Relaxed structures: BaLaF5

One point defect at a time was put into BaLaF5: F vacancy (3-fold site); La-on-Ba antisite; Cu interstitial. The perfect cell has 28 atoms. Its lattice was held, and the atoms relaxed.

BaLaF5 (C2/c), relaxed in HSE06:
{"group": "C2/c", "cell": {"a": 4.537, "b": 16.813, "c": 6.154, "beta": 93.14}, "sites": [["Ba", "4e", 0, 0.1777, 0.25], ["F", "4e", 0, 0.1234, 0.75], ["F", "8f", 0.0087, 0.3111, 0.0038], ["F", "8f", 0.2296, 0.4598, 0.6017], ["La", "4e", 0, 0.4248, 0.25]]}

BaLaF5 (C2/c), relaxed in PBEsol:
{"group": "C2/c", "cell": {"a": 4.498, "b": 16.642, "c": 6.059, "beta": 92.92}, "sites": [["Ba", "4e", 0, 0.1778, 0.25], ["F", "4e", 0, 0.1257, 0.75], ["F", "8f", 0.0091, 0.3104, 0.0014], ["F", "8f", 0.2331, 0.4599, 0.6027], ["La", "4e", 0, 0.4243, 0.25]]}

A neutral F vacancy (3-fold site) in BaLaF5 (C2/c), 28-atom cell, spin-polarized, relaxed in HSE06:
27
Lattice="4.2255 0 6.1276 -4.8484 0 6.1653 2.2685 -8.4065 -0.0094" pbc="T T T"
F 2.169 -6.329 1.534
Ba -0.031 -2.989 1.453
F 1.063 -0.663 2.465
F -0.192 -5.219 3.02
F 2.146 -3.163 3.086
F 0.826 -7.734 3.68
Ba 2.036 -5.431 4.57
La -2.506 -1.256 4.616
La 2.044 -1.268 4.598
F -0.232 -2.023 4.827
F -1.341 -7.748 5.54
F 3.214 -7.725 5.489
F -0.274 -5.254 6.145
F 4.276 -5.246 6.121
F -2.572 -3.187 6.121
F 1.951 -3.215 6.095
F 2.93 -0.686 6.769
Ba -0.339 -3.005 7.631
La -0.422 -7.144 7.687
La 4.12 -7.144 7.651
F 1.857 -6.338 7.687
F 0.733 -0.664 8.596
F -0.49 -5.2 9.181
F 1.896 -3.148 9.224
F 0.526 -7.73 9.835
Ba 1.735 -5.418 10.713
F -0.532 -2.09 10.852

A neutral F vacancy (3-fold site) in BaLaF5 (C2/c), 28-atom cell, spin-polarized, relaxed in PBEsol:
27
Lattice="4.2015 0 6.0426 -4.7936 0 6.0611 2.2488 -8.321 -0.0046" pbc="T T T"
Ba -0.028 -2.961 1.434
F 2.147 -6.218 1.489
F 1.045 -0.655 2.428
F -0.192 -5.155 2.986
F 2.133 -3.151 3.032
F 0.845 -7.646 3.624
Ba 2.015 -5.375 4.514
La -2.468 -1.251 4.529
La 2.046 -1.266 4.53
F -0.218 -2.019 4.77
F 3.187 -7.647 5.397
F -1.319 -7.678 5.454
F -0.259 -5.187 6.036
F 4.245 -5.176 6.019
F -2.539 -3.155 6.039
F 1.942 -3.187 6.026
F 2.943 -0.677 6.679
La 4.098 -7.061 7.536
Ba -0.323 -2.98 7.525
La -0.409 -7.059 7.582
F 1.853 -6.242 7.559
F 0.741 -0.669 8.452
F -0.48 -5.146 9.06
F 1.901 -3.137 9.077
F 0.574 -7.653 9.695
Ba 1.741 -5.366 10.567
F -0.501 -2.112 10.675

A neutral F vacancy (3-fold site) in BaLaF5 (C2/c), 28-atom cell, spin-polarized, relaxed in r2SCAN:
27
Lattice="4.2461 0 6.0887 -4.8176 0 6.0887 2.2659 -8.3845 0" pbc="T T T"
F 2.172 -6.252 1.501
Ba -0.041 -2.98 1.476
F 1.068 -0.663 2.442
F -0.19 -5.203 3.019
F 2.162 -3.174 3.054
F 0.874 -7.713 3.646
Ba 2.043 -5.417 4.557
La -2.477 -1.259 4.562
La 2.073 -1.279 4.566
F -0.207 -2.069 4.733
F 3.23 -7.712 5.441
F -1.337 -7.731 5.474
F -0.251 -5.224 6.077
F 4.287 -5.212 6.074
F -2.555 -3.166 6.084
F 1.962 -3.196 6.078
F 2.993 -0.672 6.724
La -0.389 -7.117 7.615
La 4.153 -7.108 7.597
F 1.889 -6.27 7.594
Ba -0.322 -3.002 7.591
F 0.765 -0.66 8.507
F -0.465 -5.198 9.121
F 1.921 -3.16 9.137
F 0.605 -7.723 9.743
Ba 1.767 -5.407 10.645
F -0.484 -2.142 10.709

A neutral La-on-Ba antisite in BaLaF5 (C2/c), 28-atom cell, spin-polarized, relaxed in HSE06:
28
Lattice="4.2255 0 6.1276 -4.8484 0 6.1653 2.2685 -8.4065 -0.0094" pbc="T T T"
Ba -0.077 -3.015 1.428
F 2.076 -6.14 1.497
F 1.127 -0.86 2.386
F -0.011 -5.215 3.065
F 2.174 -3.347 3.169
F 0.861 -7.659 3.661
La 2.274 -5.648 4.137
La 2.015 -1.295 4.573
La -2.508 -1.235 4.659
F -0.249 -2.037 4.755
F 3.033 -7.714 5.513
F -1.343 -7.736 5.578
F 4.022 -5.281 5.962
F -2.617 -3.206 6.114
F 1.942 -3.142 6.118
F -0.25 -5.268 6.216
F 2.889 -0.617 6.735
F -1.596 -0.681 6.831
La 4.057 -7.128 7.608
Ba -0.295 -2.963 7.568
La -0.437 -7.134 7.776
F 1.888 -6.308 8.027
F 0.792 -0.645 8.627
F -0.477 -5.073 9.215
F 1.918 -3.122 9.234
F 0.531 -7.744 9.949
Ba 1.84 -5.426 10.716
F -0.54 -2.053 10.852

A neutral La-on-Ba antisite in BaLaF5 (C2/c), 28-atom cell, spin-polarized, relaxed in PBEsol:
28
Lattice="4.2015 0 6.0426 -4.7936 0 6.0611 2.2488 -8.321 -0.0046" pbc="T T T"
Ba -0.066 -2.995 1.358
F 2.103 -6.094 1.561
F 1.057 -0.81 2.316
F -0.018 -5.1 3.033
F 2.174 -3.252 3.025
F 0.839 -7.536 3.681
La 2.187 -5.448 4.22
La 1.987 -1.256 4.472
La -2.487 -1.213 4.59
F -0.234 -2.044 4.725
F -1.394 -7.676 5.533
F 3.025 -7.599 5.462
F 1.981 -3.359 5.814
F 4.117 -5.23 5.893
F -0.125 -5.242 6.015
F -2.546 -3.2 6.008
F 2.754 -0.764 6.697
F -1.562 -0.682 6.745
Ba -0.259 -2.943 7.424
La 4.072 -7.057 7.53
La -0.405 -7.046 7.659
F 1.914 -6.18 7.89
F 0.739 -0.613 8.535
F 1.914 -3.073 9.047
F -0.48 -5.006 9.091
F 0.585 -7.66 9.789
Ba 1.841 -5.369 10.531
F -0.519 -2.047 10.742

A neutral La-on-Ba antisite in BaLaF5 (C2/c), 28-atom cell, spin-polarized, relaxed in r2SCAN:
28
Lattice="4.2461 0 6.0887 -4.8176 0 6.0887 2.2659 -8.3845 0" pbc="T T T"
Ba -0.055 -3.017 1.385
F 2.1 -6.097 1.46
F 1.055 -0.804 2.372
F -0.013 -5.155 3.042
F 2.187 -3.277 3.057
F 0.853 -7.6 3.686
La 2.203 -5.498 4.259
La 2.028 -1.283 4.514
La -2.482 -1.223 4.618
F -0.215 -2.073 4.754
F 3.05 -7.698 5.509
F -1.39 -7.748 5.563
F 4.125 -5.277 5.928
F 2.017 -3.353 5.882
F -0.066 -5.302 6.021
F -2.549 -3.217 6.049
F 2.814 -0.755 6.742
F -1.576 -0.686 6.803
Ba -0.237 -2.956 7.484
La 4.11 -7.109 7.576
La -0.418 -7.082 7.72
F 1.938 -6.231 7.941
F 0.765 -0.614 8.593
F -0.456 -5.019 9.141
F 1.96 -3.092 9.115
F 0.592 -7.719 9.865
Ba 1.868 -5.416 10.624
F -0.489 -2.081 10.78

A neutral Cu interstitial in BaLaF5 (C2/c), 28-atom cell, spin-polarized, relaxed in HSE06:
29
Lattice="4.2255 0 6.1276 -4.8484 0 6.1653 2.2685 -8.4065 -0.0094" pbc="T T T"
Ba 0.024 -3.032 1.397
F 2.229 -6.555 1.969
F 1.482 -0.781 2.236
F -0.139 -5.074 2.909
Cu -0.365 -0.298 2.858
F 2.211 -3.146 3.107
F 0.453 -7.321 4.004
Ba 2.129 -5.34 4.528
La 2.108 -1.25 4.611
La -2.473 -1.2 4.668
F -0.107 -2.113 4.997
F 3.228 -7.683 5.472
F -1.501 -7.764 5.726
F 4.468 -5.299 6.102
F -0.275 -5.163 6.128
F 2.076 -3.204 6.1
F -2.539 -3.145 6.15
F 2.919 -0.633 6.744
F -1.405 -0.457 6.684
La -0.273 -7.022 7.622
Ba -0.29 -2.865 7.622
La 4.082 -7.095 7.663
F 1.934 -6.126 7.666
F 0.68 -0.533 8.672
F -0.419 -5.107 9.121
F 1.864 -3.094 9.26
F 0.52 -7.634 9.825
Ba 1.832 -5.36 10.629
F -0.505 -2.068 10.857

A neutral Cu interstitial in BaLaF5 (C2/c), 28-atom cell, spin-polarized, relaxed in PBEsol:
29
Lattice="4.2015 0 6.0426 -4.7936 0 6.0611 2.2488 -8.321 -0.0046" pbc="T T T"
Ba -0.002 -2.998 1.396
F 2.22 -6.4 1.895
F 1.439 -0.785 2.156
F -0.127 -5.027 2.912
Cu -0.349 -0.266 2.856
F 2.199 -3.115 3.035
F 0.519 -7.263 3.97
Ba 2.136 -5.274 4.471
La 2.076 -1.242 4.539
La -2.451 -1.21 4.598
F -0.124 -2.137 4.884
F 3.2 -7.607 5.407
F -1.48 -7.674 5.607
F 4.426 -5.226 6.006
F -0.239 -5.095 6.019
F 2.037 -3.168 6.029
F -2.515 -3.138 6.06
F -1.358 -0.469 6.592
F 2.931 -0.643 6.653
La -0.251 -6.941 7.496
Ba -0.284 -2.838 7.517
La 4.086 -7.018 7.561
F 1.943 -6.035 7.571
F 0.697 -0.529 8.547
F -0.39 -5.046 9.003
F 1.885 -3.067 9.092
F 0.533 -7.568 9.675
Ba 1.836 -5.31 10.478
F -0.492 -2.089 10.67

A neutral Cu interstitial in BaLaF5 (C2/c), 28-atom cell, spin-polarized, relaxed in r2SCAN:
29
Lattice="4.2461 0 6.0887 -4.8176 0 6.0887 2.2659 -8.3845 0" pbc="T T T"
Ba 0.003 -3.011 1.41
F 2.244 -6.495 1.941
F 1.443 -0.768 2.199
F -0.117 -5.066 2.922
Cu -0.356 -0.243 2.858
F 2.223 -3.135 3.049
F 0.505 -7.3 4.021
Ba 2.158 -5.311 4.516
La 2.117 -1.254 4.57
La -2.452 -1.22 4.614
F -0.1 -2.162 4.893
F 3.231 -7.673 5.438
F -1.493 -7.755 5.662
F 4.48 -5.273 6.057
F -0.234 -5.133 6.056
F -2.517 -3.16 6.092
F 2.068 -3.181 6.076
F -1.351 -0.479 6.629
F 2.97 -0.637 6.691
La -0.225 -6.995 7.535
La 4.124 -7.073 7.619
F 1.976 -6.059 7.589
Ba -0.27 -2.858 7.568
F 0.695 -0.519 8.608
F -0.378 -5.096 9.057
F 1.919 -3.094 9.146
F 0.573 -7.625 9.731
Ba 1.877 -5.355 10.548
F -0.469 -2.129 10.721
